Relaxed structures: Pa-3 MgTe2(110) on F-43m GaAs(110)

1 cell of MgTe2(110) on 3 of GaAs(110), with [001] along [1-1-2]; the film is strained by −1.8% and −1.8% in the plane and +1.3% along its normal. The learned potential PET-MAD placed the film on the substrate, for up to three pairs of terminations. DFT then relaxed up to 6 Å on each side of the interface, with the rest of the substrate held and the rest of the film rigid, and the same atoms of each slab alone.

The strained slab of Pa-3 MgTe2(110) alone (18 Mg and 36 Te atoms), relaxed in r2SCAN+rVV10:
54
Lattice="3.9949 5.6497 0 -7.9899 5.6497 0 0 0 35.84" pbc="T T F"
Te 1.448 3.424 6.584
Te -3.32 7.114 7.63
Te -0.532 7.225 7.729
Mg 0.123 1.52 8.124
Mg -3.834 4.348 8.206
Te 2.519 4.837 8.722
Te -1.378 3.56 9.288
Mg 0.122 5.853 10.249
Mg -3.915 8.468 10.204
Te -5.513 4.399 10.419
Te -6.374 7.006 10.479
Te -2.377 2.273 11.527
Te -2.367 6.5 11.729
Mg 0.067 1.494 12.874
Mg -3.927 4.319 12.877
Te 0.687 4.342 12.874
Te -4.548 9.949 12.873
Te -1.469 7.79 14.004
Te -5.464 6.38 14.266
Te -1.448 1.618 15.395
Te -2.409 4.196 15.398
Mg 0.071 5.734 15.399
Mg -3.927 8.559 15.395
Te -6.384 5.087 16.526
Te 1.604 3.674 16.789
Mg 0.068 1.494 17.922
Mg -3.928 4.319 17.919
Te -0.553 7.125 17.918
Te -3.308 7.167 17.92
Te 2.526 4.965 19.049
Te -1.469 3.555 19.312
Te -5.443 4.442 20.441
Mg 0.068 5.734 20.441
Te -6.404 7.021 20.444
Mg -3.924 8.559 20.444
Te -2.389 2.262 21.572
Te -2.391 6.499 21.834
Mg 0.067 1.494 22.965
Mg -3.927 4.319 22.968
Te 0.687 4.342 22.965
Te -4.548 9.949 22.963
Te -1.5 7.789 24.112
Te -5.478 6.37 24.285
Te -1.489 1.636 25.338
Te -2.335 4.244 25.408
Mg 0.059 5.815 25.617
Mg -3.988 8.442 25.565
Te -6.498 5.089 26.536
Te 1.624 3.817 27.105
Mg -4.046 4.294 27.596
Mg 0.02 1.499 27.668
Te -3.341 7.047 28.072
Te -0.558 7.186 28.168
Te 2.747 5.222 29.226
